Relaxed structures from a DFT study of gaseous SiF2(OiPr); name: difluoro(isopropoxo)silicon

They can include metastable forms and fragments. An ion may have rearranged or come apart. Learned potentials proposed many of the starting structures.

The neutral form of SiF2(OiPr) (3 C, 2 F, 7 H, 1 O and 1 Si atoms, doublet), relaxed in ωB97X-D3(BJ):
14
pbc="F F F"
Si 1.021 2.161 0.604
F 1.598 2.352 -0.879
F 0.232 3.492 0.982
C -0.317 -1.401 1.039
C 0.182 -0.356 0.055
C -0.516 -0.416 -1.295
O -0.051 0.946 0.636
H -1.395 -1.266 1.218
H -0.151 -2.414 0.64
H 0.209 -1.312 2.001
H 1.269 -0.49 -0.095
H -1.599 -0.26 -1.168
H -0.127 0.362 -1.969
H -0.356 -1.398 -1.767

The cation of SiF2(OiPr) (3 C, 2 F, 7 H, 1 O and 1 Si atoms, charge +1, singlet), relaxed in ωB97X-D3(BJ):
14
pbc="F F F"
Si 0.607 -1.397 1.625
F 0.481 -2.603 0.677
F 1.06 -1.76 3.046
C 0.985 0.701 -1.012
C -0.136 0.787 -0.003
C -1.455 0.187 -0.431
O 0.321 0.062 1.253
H 0.715 1.305 -1.892
H 1.137 -0.336 -1.358
H 1.924 1.103 -0.606
H -0.26 1.808 0.379
H -1.85 0.767 -1.279
H -2.199 0.231 0.377
H -1.332 -0.854 -0.776

The anion of SiF2(OiPr) (3 C, 2 F, 7 H, 1 O and 1 Si atoms, charge -1, singlet), relaxed in ωB97X-D3(BJ):
14
pbc="F F F"
Si -0.408 -0.831 -2.459
F -0.471 0.844 -2.698
F -2.002 -0.958 -1.908
C -0.325 -0.812 1.362
C -0.033 0.026 0.117
C 1.047 1.078 0.375
O 0.379 -0.826 -0.93
H -0.649 -0.18 2.208
H 0.579 -1.368 1.663
H -1.12 -1.541 1.14
H -0.963 0.554 -0.167
H 1.996 0.585 0.648
H 1.212 1.665 -0.542
H 0.758 1.765 1.191

The neutral form of SiF(OiPr) (3 C, 1 F, 7 H, 1 O and 1 Si atoms, singlet), relaxed in ωB97X-D3(BJ):
13
pbc="F F F"
Si 1.968 -0.098 -2
F 1.421 -1.625 -2.149
C 0.385 -0.571 1.192
C -0.128 -0.057 -0.145
C -1.205 1.007 0
O 0.972 0.523 -0.873
H 1.151 -1.347 1.043
H 0.828 0.254 1.773
H -0.439 -1.008 1.778
H -0.521 -0.904 -0.732
H -1.535 1.363 -0.988
H -2.078 0.598 0.532
H -0.818 1.867 0.568

The cation of SiF(OiPr) (3 C, 1 F, 7 H, 1 O and 1 Si atoms, charge +1, doublet), relaxed in ωB97X-D3(BJ):
13
pbc="F F F"
Si 1.85 0.632 -1.432
F 2.368 1.002 -2.849
C -0.378 1.009 0.992
C -0.575 -0.006 -0.112
C -0.298 -1.444 0.262
O 0.327 0.36 -1.256
H -0.547 2.034 0.632
H -1.101 0.813 1.798
H 0.633 0.926 1.428
H -1.565 0.102 -0.581
H -0.401 -2.112 -0.605
H -1.025 -1.763 1.024
H 0.711 -1.552 0.697

The anion of SiF(OiPr) (3 C, 1 F, 7 H, 1 O and 1 Si atoms, charge -1, doublet), relaxed in ωB97X-D3(BJ):
13
pbc="F F F"
Si -2.477 0.21 -1.318
F -2.269 1.827 -0.83
C 0.551 -1.43 0.507
C -0.169 -0.136 0.127
C 0.802 1.04 0.001
O -0.855 -0.334 -1.086
H -0.18 -2.248 0.61
H 1.101 -1.324 1.458
H 1.266 -1.708 -0.286
H -0.896 0.103 0.932
H 0.244 1.949 -0.266
H 1.538 0.836 -0.796
H 1.346 1.216 0.947
